Relaxed crystal structures

K2NaAlF6 (Fm-3m), relaxed in r2SCAN+U:
{"group": "Fm-3m", "cell": {"a": 8.084}, "sites": [["K", "8c", 0.25, 0.25, 0.25], ["Na", "4a", 0, 0, 0], ["Al", "4b", 0.5, 0.5, 0.5], ["F", "24e", 0.2758, 0, 0]]}

KNaMg2F6 (Fm-3m), relaxed in r2SCAN+U:
{"group": "Fm-3m", "cell": {"a": 7.874}, "sites": [["K", "4a", 0, 0, 0], ["Na", "4b", 0.5, 0.5, 0.5], ["Mg", "8c", 0.25, 0.25, 0.25], ["F", "24d", 0, 0.25, 0.25]]}

KNa4F5 (R-3m), relaxed in r2SCAN+U:
{"group": "R-3m", "cell": {"a": 3.336, "c": 41.403}, "sites": [["K", "3a", 0, 0, 0], ["Na", "6c", 0, 0, 0.198], ["Na", "6c", 0, 0, 0.4058], ["F", "6c", 0, 0, 0.1039], ["F", "6c", 0, 0, 0.2922], ["F", "3b", 0, 0, 0.5]]}

KNa4F5 (C2/m), relaxed in r2SCAN+U:
{"group": "C2/m", "cell": {"a": 11.136, "b": 3.34, "c": 8.31, "beta": 119.3}, "sites": [["K", "2a", 0, 0, 0], ["Na", "4i", 0.4015, 0, 0.5942], ["Na", "4i", 0.8017, 0, 0.2114], ["F", "4i", 0.2072, 0, 0.3173], ["F", "4i", 0.6106, 0, 0.8813], ["F", "2c", 0, 0, 0.5]]}

KNa4F5 (I4/mmm), relaxed in r2SCAN+U:
{"group": "I4/mmm", "cell": {"a": 3.413, "c": 23.738}, "sites": [["K", "2a", 0, 0, 0], ["Na", "4e", 0, 0, 0.2028], ["Na", "4e", 0, 0, 0.3937], ["F", "4e", 0, 0, 0.1084], ["F", "4e", 0, 0, 0.2979], ["F", "2b", 0, 0, 0.5]]}

KNaAg3F5 (I4mm), relaxed in r2SCAN+U:
{"group": "I4mm", "cell": {"a": 3.527, "c": 24.35}, "sites": [["K", "2a", 0, 0, 0], ["Na", "2a", 0, 0, 0.1989], ["Ag", "2a", 0, 0, 0.3917], ["Ag", "2a", 0, 0, 0.5999], ["Ag", "2a", 0, 0, 0.797], ["F", "2a", 0, 0, 0.1069], ["F", "2a", 0, 0, 0.2912], ["F", "2a", 0, 0, 0.4973], ["F", "2a", 0, 0, 0.6986], ["F", "2a", 0, 0, 0.8949]]}

NaAgF2 (P63/mmc), relaxed in r2SCAN+U:
{"group": "P6_3/mmc", "cell": {"a": 3.241, "c": 13.155}, "sites": [["Na", "2a", 0, 0, 0], ["Ag", "2c", "1/3", "2/3", 0.25], ["F", "4f", "1/3", "2/3", 0.0943]]}

KNa3AgF5 (R3m), relaxed in r2SCAN+U:
{"group": "R3m", "cell": {"a": 3.349, "c": 45.265}, "sites": [["K", "3a", 0, 0, 0.3689], ["Na", "3a", 0, 0, 0.1017], ["Na", "3a", 0, 0, 0.8256], ["Na", "3a", 0, 0, 0.5496], ["Ag", "3a", 0, 0, 0.9544], ["F", "3a", 0, 0, -0.0004], ["F", "3a", 0, 0, 0.7397], ["F", "3a", 0, 0, 0.4636], ["F", "3a", 0, 0, 0.1875], ["F", "3a", 0, 0, 0.9092]]}

KNa2Ag2F5 (R-3m), relaxed in r2SCAN+U:
{"group": "R-3m", "cell": {"a": 3.35, "c": 43.932}, "sites": [["K", "3a", 0, 0, 0], ["Na", "6c", 0, 0, 0.1372], ["Ag", "6c", 0, 0, 0.4065], ["F", "6c", 0, 0, 0.2955], ["F", "6c", 0, 0, 0.2246], ["F", "3b", 0, 0, 0.5]]}

KNa2Ag2F5 (R3m), relaxed in r2SCAN+U:
{"group": "R3m", "cell": {"a": 3.345, "c": 43.991}, "sites": [["K", "3a", 0, 0, 0], ["Na", "3a", 0, 0, 0.1372], ["Na", "3a", 0, 0, 0.2652], ["Ag", "3a", 0, 0, 0.7398], ["Ag", "3a", 0, 0, 0.5345], ["F", "3a", 0, 0, 0.3712], ["F", "3a", 0, 0, 0.442], ["F", "3a", 0, 0, 0.8323], ["F", "3a", 0, 0, 0.9034], ["F", "3a", 0, 0, 0.6281]]}

KNaAg3F5 (R3m), relaxed in r2SCAN+U:
{"group": "R3m", "cell": {"a": 3.375, "c": 44.938}, "sites": [["K", "3a", 0, 0, 0], ["Na", "3a", 0, 0, 0.1331], ["Ag", "3a", 0, 0, 0.2623], ["Ag", "3a", 0, 0, 0.7376], ["Ag", "3a", 0, 0, 0.5286], ["F", "3a", 0, 0, 0.3701], ["F", "3a", 0, 0, 0.4388], ["F", "3a", 0, 0, 0.8273], ["F", "3a", 0, 0, 0.8955], ["F", "3a", 0, 0, 0.6299]]}
